Relaxed point defects in LiBiS2 (Fdd2)

Each is one defect in a periodic cell, named by the atoms that it adds and removes. Nearby atoms may have rearranged, and its site needn't be the most stable one. Unless it was free, the lattice is the bulk crystal's, which may come from another functional.

One Bi vacancy (Bi15Li16S32), relaxed in r2SCAN:
63
Lattice="7.8591 0 7.8743 7.8591 0 -7.8743 -23.5774 11.2061 0" pbc="T T T"
Bi 2.064 2.838 -5.871
Bi -9.924 8.369 -5.871
S 5.691 0.049 -5.764
S -5.876 5.595 -5.837
S -1.983 5.611 -5.837
S -13.551 11.158 -5.764
Li 7.859 0 -4.223
S -0.068 2.893 -3.941
Li -3.93 5.603 -3.923
S -7.791 8.314 -3.941
S 3.797 2.786 -3.824
S -11.656 8.421 -3.824
Bi 5.961 2.77 -1.963
Bi -13.821 8.436 -1.963
S -5.879 5.614 -1.939
S -1.981 5.593 -1.939
S 9.971 0.031 -1.823
Bi -1.718 2.725 -1.822
Li 1.894 2.897 -1.845
Li -9.753 8.309 -1.845
Bi -6.142 8.482 -1.822
S -17.83 11.176 -1.823
Bi -3.93 5.603 -0.097
Bi 7.859 0 0.01
S 3.86 2.772 -0.003
S 7.814 2.812 0.015
S -0.013 3.054 0.024
Li 0.003 5.548 -0.032
Li -7.862 5.658 -0.032
S -7.847 8.153 0.024
S -15.674 8.395 0.015
S -11.72 8.434 -0.003
S -3.946 2.787 0.051
S -3.914 8.42 0.051
Li 4.143 0.066 0.292
Li -12.003 11.141 0.292
Li -1.821 2.724 1.864
Li -6.038 8.482 1.864
S 5.957 0.022 2.017
Bi 2.036 2.746 1.991
Li 5.885 2.864 2.039
Li -13.745 8.343 2.039
Bi -9.895 8.46 1.991
S -13.817 11.185 2.017
S -5.858 5.599 2.057
S -2.001 5.607 2.057
Li 7.859 0 3.671
S -0.058 2.692 3.936
S 3.871 2.836 3.916
Bi -7.887 5.627 3.855
Bi 0.027 5.58 3.855
S -11.73 8.37 3.916
S -7.802 8.515 3.936
Bi 3.928 0.039 3.964
Li -3.93 5.603 3.961
Bi -11.787 11.167 3.964
Li 2.017 2.796 5.914
S -5.868 5.643 5.941
S -1.991 5.564 5.941
Li -9.877 8.411 5.914
S 8.897 0.034 5.979
S -16.757 11.172 5.979
Bi -3.93 5.603 7.805
